Relaxed point defects in NaCaBN2 (Pnma)

Each is one defect in a periodic cell, named by the atoms that it adds and removes. Nearby atoms may have rearranged, and its site needn't be the most stable one. Unless it was free, the lattice is the bulk crystal's, which may come from another functional.

One N vacancy (B16Ca16N31Na16, charge +1), relaxed in r2SCAN:
79
Lattice="-7.6979 -7.3617 0 7.6979 -7.3617 0 0 -7.3617 10.2639" pbc="T T T"
N -1.451 -10.137 0.267
N -1.459 -6.438 0.271
N -1.451 -2.742 0.266
N 6.331 -6.441 0.362
Na -5.037 -6.448 0.845
Na -5.177 -10.139 0.966
Na 2.523 -10.102 0.966
Na 2.532 -6.441 0.98
B -2.343 -10.126 1.275
B 5.355 -10.116 1.275
B -2.33 -6.439 1.294
Ca -0.142 -11.885 1.433
Ca 7.555 -8.355 1.433
B 5.414 -6.441 1.351
Ca -0.106 -8.273 1.473
Ca -0.105 -4.607 1.472
N -3.154 -10.134 2.333
N 4.545 -10.109 2.334
N -3.147 -6.441 2.353
N 4.58 -6.442 2.388
N 0.688 -10.148 2.797
N 0.711 -6.441 2.789
N 0.687 -2.731 2.796
Ca 3.742 -11.93 3.61
Ca -3.954 -8.313 3.611
B 1.322 -13.803 3.722
Ca -3.981 -11.963 3.674
Ca 3.716 -8.279 3.674
B -6.198 -10.109 3.856
B 1.501 -10.135 3.857
B 1.507 -6.442 3.862
Na -1.343 -10.115 4.181
Na 6.357 -10.125 4.181
Na -1.327 -6.436 4.16
Na -1.397 -13.801 4.257
N 2.197 -13.803 4.678
N -5.314 -10.114 4.868
N 2.385 -10.133 4.868
N 2.379 -6.443 4.885
N -2.393 -15.654 5.417
N 5.298 -11.98 5.396
N -2.394 -11.948 5.418
N -2.4 -8.259 5.395
Na 1.297 -15.662 6.071
Na -6.363 -11.968 6.106
Na 1.3 -11.941 6.079
Na 1.334 -8.288 6.104
B -1.508 -15.65 6.43
B -1.509 -11.952 6.43
B 6.181 -11.977 6.414
B -1.517 -8.264 6.414
Ca -3.737 -13.803 6.633
Ca 3.957 -13.802 6.58
Ca -3.73 -10.113 6.62
Ca 3.97 -10.129 6.621
N -0.709 -19.333 7.478
N -0.687 -15.643 7.482
N -0.689 -11.96 7.483
N -0.709 -8.271 7.478
N -4.549 -15.656 7.945
N 3.14 -15.607 7.888
N 3.141 -11.997 7.889
N -4.551 -11.95 7.943
Ca 0.137 -17.479 8.774
Ca -7.554 -13.803 8.793
Ca 0.138 -13.801 8.794
Ca 0.136 -10.125 8.775
B -5.346 -15.65 9.012
B 2.352 -15.628 8.968
B -5.346 -11.957 9.013
B 2.353 -11.977 8.969
Na -2.479 -15.654 9.286
Na 5.189 -15.625 9.288
Na 5.19 -11.982 9.293
Na -2.49 -11.947 9.288
N 1.482 -19.336 10.042
N -6.218 -15.633 10.039
N 1.489 -15.646 9.998
N 1.491 -11.96 9.999

One Na vacancy (B16Ca16N32Na15, charge -1), relaxed in r2SCAN:
79
Lattice="-7.6979 -7.3617 0 7.6979 -7.3617 0 0 -7.3617 10.2639" pbc="T T T"
N -1.47 -6.438 0.231
N -1.486 -10.119 0.269
N 6.253 -6.44 0.296
N -1.486 -2.758 0.269
Na -5.193 -10.111 0.941
Na 2.5 -10.124 0.944
Na 2.501 -6.442 0.948
B -2.363 -10.134 1.286
B 5.335 -10.106 1.286
B -2.265 -6.439 1.32
B 5.35 -6.44 1.295
Ca -0.037 -15.594 1.477
Ca -0.036 -12.009 1.479
Ca -0.141 -8.27 1.472
Ca -0.139 -4.606 1.472
N -3.185 -10.13 2.339
N 4.512 -10.112 2.338
N 4.501 -6.439 2.327
N -2.886 -6.44 2.49
N 0.69 -10.111 2.78
N 0.744 -6.44 2.764
N 0.692 -2.766 2.779
N 0.534 -13.801 2.947
Ca -4.008 -11.956 3.649
Ca 3.74 -12.012 3.604
Ca 3.694 -8.285 3.65
Ca -3.958 -8.229 3.602
B -6.206 -10.115 3.847
B 1.492 -10.126 3.848
B 1.516 -6.44 3.849
B 1.452 -13.8 3.907
Na -1.36 -10.127 4.13
Na 6.343 -10.109 4.135
Na -1.43 -13.796 4.176
Na -1.257 -6.435 4.23
N 2.417 -13.801 4.851
N -5.334 -10.114 4.87
N 2.364 -10.129 4.87
N 2.365 -6.441 4.891
N -2.404 -15.65 5.387
N -2.405 -11.949 5.387
N 5.319 -11.942 5.393
N -2.379 -8.298 5.392
Na 1.347 -15.627 6.081
Na -6.351 -11.956 6.13
Na 1.344 -11.974 6.086
Na 1.345 -8.29 6.123
B -1.512 -15.642 6.392
B -1.513 -11.959 6.393
B 6.197 -11.955 6.411
B -1.501 -8.287 6.41
Ca -3.727 -13.802 6.623
Ca 3.991 -13.802 6.588
Ca -3.729 -10.116 6.596
Ca 3.972 -10.124 6.597
N -0.691 -15.631 7.444
N -0.693 -11.97 7.445
N -0.694 -19.343 7.475
N -0.694 -8.262 7.473
N -4.526 -15.643 7.912
N 3.169 -15.632 7.924
N -4.527 -11.96 7.913
N 3.17 -11.97 7.924
Ca 0.09 -17.472 8.786
Ca -7.499 -13.805 8.834
Ca 0.109 -13.801 8.777
Ca 0.09 -10.13 8.786
B -5.36 -15.682 8.96
B 2.347 -15.634 8.976
B 2.349 -11.968 8.978
B -5.361 -11.921 8.961
Na -2.571 -15.612 9.348
Na 5.214 -15.624 9.295
Na -2.575 -11.989 9.349
Na 5.221 -11.986 9.299
N 1.418 -19.221 9.93
N -6.279 -15.744 9.93
N 1.459 -15.631 9.986
N 1.462 -11.972 9.988

One Ca vacancy (B16Ca15N32Na16, charge -2), relaxed in r2SCAN:
79
Lattice="-7.6979 -7.3617 0 7.6979 -7.3617 0 0 -7.3617 10.2639" pbc="T T T"
N -1.453 -10.123 0.273
N 6.246 -6.439 0.28
N -1.451 -2.762 0.274
N -1.563 -6.442 0.435
Na 2.447 -6.44 0.761
Na 2.555 -10.235 0.992
Na -5.143 -10.008 0.991
Na -5.164 -6.445 1.015
B 5.312 -6.439 1.248
B 5.361 -10.153 1.286
B -2.338 -10.092 1.285
Ca -0.092 -8.235 1.354
B -2.442 -6.441 1.439
Ca -0.093 -4.647 1.355
Ca -0.114 -15.648 1.478
Ca -0.114 -11.955 1.48
N 4.546 -10.167 2.345
N -3.153 -10.077 2.344
N 4.439 -6.439 2.254
N -3.276 -6.44 2.489
N 0.706 -6.441 2.736
N 0.66 -13.803 2.826
N 0.682 -10.116 2.804
N 0.681 -2.764 2.805
Ca -4.064 -11.954 3.571
Ca 3.635 -8.289 3.572
Ca 3.693 -11.958 3.736
Ca -4.002 -8.285 3.74
B 1.47 -6.442 3.826
B 1.452 -13.804 3.905
B -6.229 -10.108 3.885
B 1.47 -10.136 3.884
Na -1.423 -13.801 4.083
Na -1.362 -10.107 4.135
Na 6.333 -10.135 4.135
Na -1.35 -6.434 4.139
N 2.316 -13.805 4.935
N -5.351 -10.109 4.904
N 2.348 -10.138 4.903
N 2.321 -6.443 4.864
N -2.476 -15.592 5.252
N -2.477 -12.01 5.252
N 5.343 -11.95 5.427
N -2.354 -8.289 5.426
Na -6.355 -11.969 6.121
Na 1.343 -8.292 6.119
B -1.584 -15.765 6.251
Na 1.292 -15.577 6.282
Na 1.283 -12.048 6.285
B -1.585 -11.842 6.252
B 6.226 -11.984 6.444
B -1.471 -8.258 6.443
Ca -3.715 -13.804 6.528
Ca -3.693 -10.144 6.633
Ca 4.003 -10.097 6.632
Ca 3.971 -13.804 6.651
N -0.822 -16.033 7.294
N -0.822 -11.578 7.295
N -0.658 -19.397 7.497
N -0.656 -8.211 7.496
N 3.217 -15.66 7.924
N -4.505 -15.61 7.935
N -4.506 -11.995 7.933
N 3.214 -11.943 7.922
Ca 0.165 -17.507 8.79
Ca -7.536 -13.805 8.819
Ca 0.165 -10.1 8.788
B 2.409 -15.723 8.995
B -5.303 -15.602 9.004
B -5.303 -12.004 9.004
B 2.408 -11.882 8.994
Na -2.267 -15.494 9.182
Na -2.265 -12.121 9.182
Na 5.221 -15.669 9.292
Na 5.21 -11.937 9.289
N 1.509 -19.378 10.018
N -6.19 -15.591 10.018
N 1.604 -15.85 10.052
N 1.605 -11.754 10.052

One B vacancy (B15Ca16N32Na16, charge -3), relaxed in r2SCAN:
79
Lattice="-7.6979 -7.3617 0 7.6979 -7.3617 0 0 -7.3617 10.2639" pbc="T T T"
N -1.549 -10.184 0.231
N -1.543 -2.7 0.229
N 6.254 -6.444 0.333
Na -3.816 -6.432 0.669
Na 2.281 -6.449 0.975
Na -5.327 -10.247 1.066
Na 2.355 -9.992 1.075
B 5.282 -10.049 1.247
B -2.417 -10.2 1.253
B 5.313 -6.444 1.297
Ca -0.059 -15.631 1.525
Ca -0.061 -11.983 1.53
Ca -0.774 -7.949 1.48
Ca -0.716 -4.903 1.459
N -3.202 -10.164 2.333
N 4.494 -10.081 2.326
N 4.43 -6.444 2.298
N -2.679 -6.454 2.716
N 0.597 -10.124 2.841
N 0.7 -6.445 2.776
N 0.601 -2.773 2.83
N 0.507 -13.808 2.959
Ca 3.88 -12.093 3.615
Ca -4.07 -11.961 3.644
Ca 3.629 -8.288 3.645
Ca -3.83 -8.159 3.623
B 1.473 -6.443 3.85
B 1.437 -13.804 3.914
B -6.255 -10.125 3.864
B 1.443 -10.126 3.87
Na -1.479 -13.807 4.15
Na -1.388 -10.123 4.144
Na 6.313 -10.125 4.142
Na -1.179 -6.447 4.408
N 2.386 -13.802 4.868
N -5.354 -10.15 4.868
N 2.349 -10.093 4.871
N 2.322 -6.44 4.907
N -2.463 -15.628 5.366
N -2.463 -11.983 5.367
N 5.369 -11.885 5.525
N -2.328 -8.364 5.526
Na 1.379 -15.657 6.057
Na -6.362 -11.943 6.148
Na 1.383 -11.949 6.054
Na 1.336 -8.294 6.142
B -1.504 -15.701 6.311
B -1.502 -11.908 6.309
B 6.249 -11.931 6.536
B -1.448 -8.314 6.536
Ca -3.743 -13.803 6.621
Ca 3.999 -13.804 6.583
Ca -3.754 -10.107 6.573
Ca 3.947 -10.138 6.577
N -0.622 -15.791 7.301
N -0.617 -11.815 7.297
N -0.617 -19.374 7.578
N -0.614 -8.228 7.575
N -4.554 -15.661 7.918
N 3.198 -15.624 7.901
N 3.189 -11.984 7.908
N -4.552 -11.945 7.922
Ca 0.144 -13.808 8.663
Ca 0.144 -17.456 8.864
Ca -7.464 -13.803 8.911
Ca 0.145 -10.143 8.856
B -5.313 -15.684 9.019
B 2.358 -15.637 8.95
B 2.35 -11.973 8.958
B -5.312 -11.921 9.023
Na -2.413 -15.69 9.083
Na -2.401 -11.914 9.08
Na 5.2 -15.594 9.29
Na 5.197 -12.015 9.292
N 1.455 -15.653 9.936
N 1.446 -11.956 9.945
N 1.536 -19.277 10.058
N -6.163 -15.694 10.054
N -1.484 -13.796 10.108

One B vacancy (B15Ca16N32Na16, charge -2, atomic moments summing to 0.8 μB), relaxed in r2SCAN:
79
Lattice="-7.6979 -7.3617 0 7.6979 -7.3617 0 0 -7.3617 10.2639" pbc="T T T"
N -1.331 -6.443 0.033
N -1.516 -10.166 0.249
N -1.515 -2.719 0.248
N 6.232 -6.441 0.295
Na -4.737 -6.439 0.866
Na -5.277 -10.185 1.032
Na 2.424 -10.052 1.04
Na 2.388 -6.435 0.98
B -2.391 -10.178 1.267
B 5.308 -10.068 1.266
B 5.325 -6.442 1.29
Ca -0.426 -8.096 1.442
Ca -0.426 -4.785 1.444
Ca -0.097 -15.643 1.494
Ca -0.097 -11.962 1.496
N -3.192 -10.183 2.334
N 4.508 -10.063 2.335
N 4.482 -6.443 2.325
N -2.902 -6.442 2.49
N 0.635 -10.103 2.805
N 0.735 -6.44 2.808
N 0.636 -2.78 2.804
N 0.619 -13.804 2.855
Ca 3.83 -12.023 3.592
Ca -3.868 -8.222 3.593
Ca -4.034 -11.972 3.654
Ca 3.663 -8.275 3.656
B -6.232 -10.13 3.85
B 1.495 -13.805 3.862
B 1.466 -10.117 3.851
B 1.505 -6.441 3.888
Na -1.401 -13.805 4.148
Na -1.374 -10.125 4.14
Na 6.329 -10.118 4.141
Na -1.269 -6.442 4.22
N 2.408 -13.806 4.851
N -5.34 -10.145 4.862
N 2.358 -10.105 4.863
N 2.365 -6.441 4.928
N -2.421 -15.636 5.375
N -2.422 -11.973 5.376
N 5.352 -11.928 5.45
N -2.348 -8.316 5.45
Na 1.378 -15.658 6.067
Na -6.355 -11.955 6.133
Na 1.372 -11.965 6.067
Na 1.343 -8.29 6.127
B -1.493 -15.676 6.351
B -1.494 -11.933 6.352
B 6.228 -11.953 6.467
B -1.47 -8.292 6.466
Ca -3.707 -13.805 6.633
Ca 3.993 -13.805 6.593
Ca -3.731 -10.117 6.593
Ca 3.964 -10.127 6.593
N -0.635 -15.722 7.366
N -0.637 -11.887 7.367
N -0.656 -19.351 7.526
N -0.655 -8.257 7.525
N -4.542 -15.655 7.925
N 3.172 -15.634 7.913
N -4.542 -11.952 7.925
N 3.171 -11.974 7.911
Ca 0.15 -13.806 8.709
Ca 0.117 -17.457 8.826
Ca 0.119 -10.147 8.822
Ca -7.527 -13.805 8.852
B -5.331 -15.662 9.001
B 2.353 -15.653 8.977
B 2.353 -11.953 8.975
B -5.33 -11.943 9.002
Na -2.505 -15.584 9.324
Na 5.188 -15.625 9.292
Na -2.504 -12.027 9.325
Na 5.184 -11.987 9.294
N 1.513 -19.32 10.038
N 1.468 -15.671 9.985
N -6.186 -15.646 10.037
N 1.468 -11.934 9.983

One interstitial N atom (B16Ca16N33Na16, charge +1), loosely relaxed in r2SCAN:
81
Lattice="-7.6979 -7.3617 0 7.6979 -7.3617 0 0 -7.3617 10.2639" pbc="T T T"
N -1.419 -10.174 0.227
N -1.423 -6.365 0.214
N 6.214 -6.424 0.255
N -1.488 -2.76 0.255
Na 2.536 -10.158 0.946
Na -5.218 -9.959 0.926
Na -5.205 -6.619 0.929
Na 2.532 -6.405 0.946
B -2.267 -9.939 1.199
B -2.249 -6.648 1.187
B 5.339 -10.167 1.275
B 5.341 -6.388 1.273
Ca 7.548 -8.278 1.439
Ca -0.074 -11.994 1.462
Ca -0.025 -8.278 1.509
Ca -0.081 -4.565 1.461
N -3.676 -8.32 1.636
N -3.025 -7.046 2.242
N 4.534 -10.221 2.343
N -3.065 -9.623 2.268
N 4.536 -6.346 2.341
N 0.699 -13.812 2.775
N 0.674 -10.135 2.803
N 0.671 -6.42 2.798
N 0.691 -2.744 2.778
Ca 3.752 -8.277 3.637
Ca -4.03 -11.969 3.703
Ca 3.659 -11.941 3.711
B 1.5 -6.439 3.845
B 1.469 -13.77 3.86
B -6.239 -10.154 3.865
B 1.501 -10.12 3.85
Ca -4.189 -8.288 3.87
Na -1.34 -13.775 4.151
Na 6.358 -10.149 4.152
Na -1.348 -10.025 4.195
Na -1.342 -6.541 4.193
N 2.406 -10.123 4.847
N 2.404 -6.443 4.841
N 2.333 -13.752 4.896
N -5.376 -10.176 4.901
N -2.352 -15.642 5.377
N 5.306 -12.005 5.354
N -2.392 -11.919 5.353
N -2.463 -8.283 5.451
Na 1.291 -15.644 6.132
Na -6.365 -12.013 6.122
Na 1.333 -11.914 6.121
Na 1.345 -8.282 6.103
B -1.49 -15.64 6.412
B 6.189 -11.978 6.373
B -1.508 -11.941 6.37
B -1.548 -8.279 6.432
Ca -3.708 -13.818 6.602
Ca 3.959 -13.792 6.646
Ca -3.744 -10.139 6.647
Ca 3.995 -10.099 6.613
N -0.706 -19.308 7.438
N -0.703 -11.967 7.434
N -0.707 -15.638 7.495
N -0.7 -8.274 7.458
N -4.554 -15.642 7.895
N 3.121 -15.643 7.909
N -4.526 -11.991 7.918
N 3.173 -11.936 7.916
Ca 0.18 -17.49 8.739
Ca 0.18 -13.786 8.738
Ca 0.096 -10.106 8.765
Ca 0.103 -6.448 8.766
B -5.412 -15.642 8.919
B 2.351 -15.642 8.996
B -5.326 -12.002 8.987
B 2.372 -11.92 8.983
Na -2.561 -15.653 9.282
Na 5.182 -15.635 9.287
Na -2.491 -11.951 9.252
Na 5.207 -11.96 9.256
N -6.342 -15.642 9.888
N 1.495 -19.36 10.005
N 1.493 -15.642 10.029
N 1.493 -11.921 10

One interstitial N atom (B16Ca16N33Na16, charge +3), loosely relaxed in r2SCAN:
81
Lattice="-7.6979 -7.3617 0 7.6979 -7.3617 0 0 -7.3617 10.2639" pbc="T T T"
N -1.483 -10.043 0.261
N 6.204 -6.423 0.254
N -1.471 -2.805 0.272
N -1.778 -6.308 0.519
Na 2.55 -10.221 1.01
Na -5.151 -10.015 0.993
Na -5.36 -6.428 0.995
Na 2.508 -6.446 0.978
B 5.35 -10.165 1.297
B -2.354 -10.052 1.29
B 5.326 -6.426 1.272
Ca -0.177 -15.611 1.485
Ca -0.183 -11.963 1.487
Ca -0.039 -8.362 1.478
Ca -0.028 -4.457 1.515
B -2.599 -6.488 1.582
N 4.531 -6.429 2.344
N 4.559 -10.163 2.373
N -3.143 -10.068 2.366
N -3.501 -6.444 2.492
N 0.552 -6.418 2.742
N 0.669 -13.78 2.812
N 0.69 -10.151 2.797
N -6.995 -10.039 2.811
Ca -3.979 -11.955 3.634
Ca 3.724 -8.268 3.63
Ca 3.603 -11.879 3.742
Ca -4.094 -8.354 3.753
B 1.404 -6.428 3.784
B 1.426 -13.788 3.912
B -6.205 -10.142 3.877
B 1.484 -10.07 3.861
Na -1.347 -13.79 4.167
Na -1.357 -10.098 4.155
Na 6.345 -10.116 4.173
Na -1.341 -6.432 4.27
N 2.306 -6.435 4.781
N -5.324 -10.19 4.889
N 2.366 -10.038 4.874
N 2.248 -13.791 4.979
N -2.392 -15.618 5.432
N -2.394 -11.961 5.422
N 5.265 -11.943 5.409
N -2.427 -8.279 5.41
Na 1.299 -15.758 6.004
Na 1.292 -11.821 6.001
Na -6.392 -11.981 6.095
Na 1.298 -8.249 6.095
B -1.486 -15.61 6.419
B -1.483 -11.967 6.406
B 6.157 -11.936 6.417
B -1.538 -8.288 6.42
Ca -3.781 -13.789 6.562
Ca 3.97 -13.793 6.592
Ca -3.733 -10.135 6.621
Ca 3.951 -10.088 6.622
N -0.625 -15.629 7.448
N -0.625 -11.951 7.436
N -0.724 -19.297 7.471
N -0.722 -8.291 7.475
N -4.535 -15.609 7.938
N 3.096 -15.608 7.89
N 3.083 -11.973 7.902
N -4.523 -11.971 7.951
Ca 0.645 -13.799 8.299
Ca 0.148 -17.493 8.798
Ca 0.142 -10.095 8.798
Ca 0.092 -6.429 8.778
B 2.405 -15.721 9.021
B -5.358 -15.606 8.993
B -5.353 -11.977 8.999
B 2.378 -11.887 9.025
Na -2.463 -15.732 9.132
Na -2.439 -11.871 9.145
Na 5.185 -15.642 9.308
Na 5.176 -11.945 9.298
N 1.437 -19.33 9.991
N -6.258 -15.618 9.991
N -0.866 -13.888 10.007
N 1.572 -15.745 10.068
N 1.532 -11.885 10.066

One interstitial N atom (B16Ca16N33Na16, charge -1), loosely relaxed in r2SCAN:
81
Lattice="-7.6979 -7.3617 0 7.6979 -7.3617 0 0 -7.3617 10.2639" pbc="T T T"
N -1.319 -6.446 0.037
N -1.507 -10.164 0.258
N 6.196 -6.454 0.279
N -1.512 -2.751 0.259
Na -5.196 -10.138 0.98
Na 2.494 -10.144 0.984
Na -5.03 -6.454 1.003
Na 2.436 -6.454 0.976
B -2.236 -6.456 1.07
B -2.383 -10.239 1.279
B 5.31 -10.057 1.281
B 5.308 -6.464 1.29
Ca -0.238 -8.266 1.444
Ca -0.234 -4.646 1.441
Ca -0.143 -11.986 1.479
Ca 7.557 -8.29 1.475
N -2.87 -7.345 2.01
N -2.893 -5.616 2.033
N -3.181 -10.35 2.339
N 4.512 -9.973 2.343
N 4.492 -6.477 2.342
N 0.664 -13.818 2.801
N 0.66 -10.137 2.792
N 0.665 -6.453 2.788
N 0.657 -2.775 2.791
Ca -4.04 -12.055 3.672
Ca 3.705 -11.844 3.666
Ca -3.989 -8.46 3.66
Ca 3.655 -8.257 3.675
B 1.535 -13.827 3.811
B -6.244 -10.178 3.859
B 1.455 -10.115 3.862
B 1.437 -6.466 3.874
Na -1.502 -6.464 3.973
Na -1.383 -10.17 4.127
Na 6.315 -10.126 4.133
Na -1.377 -13.831 4.152
N 2.462 -13.834 4.787
N -5.366 -10.202 4.881
N 2.333 -10.104 4.885
N 2.31 -6.475 4.903
N -2.423 -15.656 5.402
N -2.423 -12.016 5.403
N 5.306 -11.958 5.407
N -2.392 -8.346 5.405
Na 1.372 -15.667 6.068
Na -6.401 -12.008 6.118
Na 1.369 -11.984 6.065
Na 1.301 -8.294 6.131
B -1.498 -15.676 6.379
B -1.498 -11.981 6.379
B 6.185 -11.974 6.423
B -1.514 -8.317 6.421
Ca -3.747 -13.837 6.625
Ca 4.005 -13.833 6.578
Ca -3.742 -10.172 6.623
Ca 3.958 -10.126 6.621
N -0.638 -15.698 7.397
N -0.639 -11.937 7.398
N -0.714 -19.351 7.493
N -0.716 -8.281 7.492
N -4.542 -15.671 7.948
N 3.149 -15.661 7.891
N -4.546 -11.997 7.942
N 3.147 -12.005 7.889
Ca 0.206 -13.821 8.694
Ca 0.109 -17.498 8.797
Ca 0.107 -10.136 8.8
Ca 0.111 -6.458 8.823
B -5.36 -15.658 9.004
B 2.353 -15.685 8.968
B -5.36 -11.99 9.001
B 2.353 -11.961 8.966
Na -2.5 -15.648 9.323
Na 5.163 -15.645 9.291
Na -2.5 -11.99 9.31
Na 5.155 -11.991 9.294
N 1.451 -19.349 10.009
N 1.484 -15.697 9.99
N -6.248 -15.646 10.011
N 1.485 -11.936 9.989

One interstitial N atom (B16Ca16N33Na16, charge -3), relaxed in r2SCAN:
81
Lattice="-7.6979 -7.3617 0 7.6979 -7.3617 0 0 -7.3617 10.2639" pbc="T T T"
N -1.401 -10.039 0.195
N -1.387 -6.529 0.179
N 6.127 -6.457 0.274
N -1.571 -2.752 0.274
Na 2.441 -10.165 0.999
Na -5.091 -10.064 0.994
Na -5.071 -6.509 0.988
Na 2.437 -6.404 1.002
B -2.425 -9.669 1.207
B -2.411 -6.878 1.196
B 5.26 -10.056 1.301
N -3.016 -8.269 1.252
B 5.26 -6.507 1.302
Ca -0.146 -8.281 1.381
Ca -0.42 -11.818 1.512
Ca 7.537 -8.28 1.492
Ca -0.424 -4.759 1.514
N -2.869 -10.548 2.282
N -2.838 -5.979 2.261
N 4.466 -9.974 2.364
N 4.465 -6.574 2.365
N 0.608 -13.795 2.808
N 0.73 -10.112 2.8
N 0.73 -6.463 2.804
N 0.611 -2.771 2.807
Ca -3.774 -8.29 3.438
Ca -3.933 -11.984 3.603
Ca 3.773 -11.941 3.597
Ca 3.612 -8.273 3.71
B 1.49 -13.797 3.813
B -6.213 -10.13 3.818
B 1.487 -10.124 3.893
B 1.483 -6.441 3.899
Na -1.399 -13.822 4.147
Na -1.326 -10.192 4.128
Na 6.295 -10.087 4.14
Na -1.337 -6.38 4.122
N 2.412 -13.787 4.797
N -5.297 -10.14 4.808
N 2.323 -10.112 4.947
N 2.318 -6.447 4.955
N -2.3 -8.282 5.343
N -2.449 -15.639 5.42
N -2.396 -12.013 5.439
N 5.31 -11.906 5.432
Na 1.414 -15.645 6.015
Na 1.358 -11.999 6.111
Na -6.346 -11.923 6.116
Na 1.298 -8.283 6.161
B -1.483 -15.644 6.36
B -1.492 -11.984 6.433
B 6.206 -11.94 6.433
B -1.481 -8.285 6.407
Ca 3.994 -13.791 6.544
Ca -3.702 -10.134 6.549
Ca -3.756 -13.797 6.642
Ca 3.947 -10.126 6.641
N -0.578 -15.65 7.335
N -0.662 -19.347 7.473
N -0.651 -11.944 7.464
N -0.735 -8.286 7.515
N 3.196 -15.643 7.831
N -4.592 -15.643 7.933
N 3.148 -11.993 7.933
N -4.551 -11.928 7.944
Ca 0.111 -17.473 8.807
Ca 0.121 -13.817 8.799
B 2.411 -15.649 8.915
Ca -7.627 -13.783 8.863
Ca 0.075 -10.152 8.86
B -5.412 -15.646 8.988
B -5.377 -11.964 9.002
B 2.326 -11.96 8.995
Na -2.475 -15.645 9.233
Na 5.154 -15.649 9.283
Na -2.589 -12.071 9.458
Na 5.104 -11.858 9.452
N 1.443 -19.36 10.017
N 1.576 -15.653 9.961
N -6.319 -15.648 9.977
N 1.451 -11.93 10.012

One interstitial N atom (B16Ca16N33Na16, charge +2, atomic moments summing to 0.7 μB), relaxed in r2SCAN:
81
Lattice="-7.6979 -7.3617 0 7.6979 -7.3617 0 0 -7.3617 10.2639" pbc="T T T"
N -1.438 -10.225 0.236
N -1.449 -6.314 0.214
N 6.221 -6.43 0.259
N -1.484 -2.757 0.258
Na 2.54 -10.155 0.943
Na -5.272 -10.011 0.882
Na -5.248 -6.564 0.881
Na 2.533 -6.406 0.943
B -2.297 -10.014 1.183
B -2.283 -6.598 1.159
B 5.342 -10.168 1.275
B 5.345 -6.385 1.274
Ca 7.534 -8.278 1.439
Ca -0.065 -12.017 1.472
N -3.581 -8.33 1.536
Ca -0.02 -8.284 1.525
Ca -0.077 -4.546 1.469
N -3.134 -9.552 2.186
N -3.05 -7.16 2.168
N 4.537 -10.226 2.345
N 4.538 -6.332 2.341
N 0.736 -13.832 2.766
N 0.646 -10.137 2.811
N 0.639 -6.423 2.805
N 0.725 -2.731 2.769
Ca 3.761 -8.273 3.633
Ca -4.054 -12.013 3.736
Ca 3.642 -11.884 3.756
B 1.478 -6.45 3.845
B 1.503 -13.778 3.85
B -6.211 -10.144 3.857
B 1.481 -10.104 3.853
Ca -4.178 -8.29 3.971
Na -1.328 -13.779 4.157
Na 6.376 -10.138 4.157
Na -1.303 -10.046 4.257
Na -1.3 -6.521 4.261
N 2.389 -10.099 4.847
N 2.387 -6.453 4.837
N 2.369 -13.754 4.886
N -5.348 -10.166 4.896
N -2.346 -15.638 5.384
N 5.305 -11.994 5.357
N -2.398 -11.921 5.354
N -2.455 -8.283 5.454
Na 1.282 -15.642 6.148
Na -6.363 -12.008 6.126
Na 1.338 -11.913 6.121
Na 1.347 -8.283 6.115
B -1.491 -15.64 6.422
B 6.19 -11.969 6.375
B -1.511 -11.947 6.369
B -1.545 -8.281 6.442
Ca -3.711 -13.813 6.605
Ca 3.994 -10.101 6.616
Ca 3.968 -13.77 6.67
Ca -3.737 -10.151 6.672
N -0.704 -19.311 7.438
N -0.702 -11.968 7.43
N -0.714 -15.643 7.512
N -0.698 -8.276 7.464
N -4.542 -15.638 7.907
N 3.11 -15.638 7.914
N -4.535 -11.991 7.917
N 3.164 -11.927 7.917
Ca 0.197 -17.509 8.732
Ca 0.196 -13.77 8.724
Ca 0.096 -10.118 8.76
Ca 0.102 -6.44 8.762
B -5.405 -15.642 8.927
B 2.339 -15.641 9.002
B -5.33 -11.999 8.988
B 2.365 -11.923 8.984
Na -2.526 -15.65 9.209
Na 5.202 -11.995 9.24
Na -2.499 -11.912 9.236
Na 5.178 -15.633 9.298
N -6.334 -15.643 9.897
N 1.493 -19.353 10.007
N 1.476 -15.643 10.033
N 1.484 -11.935 9.999
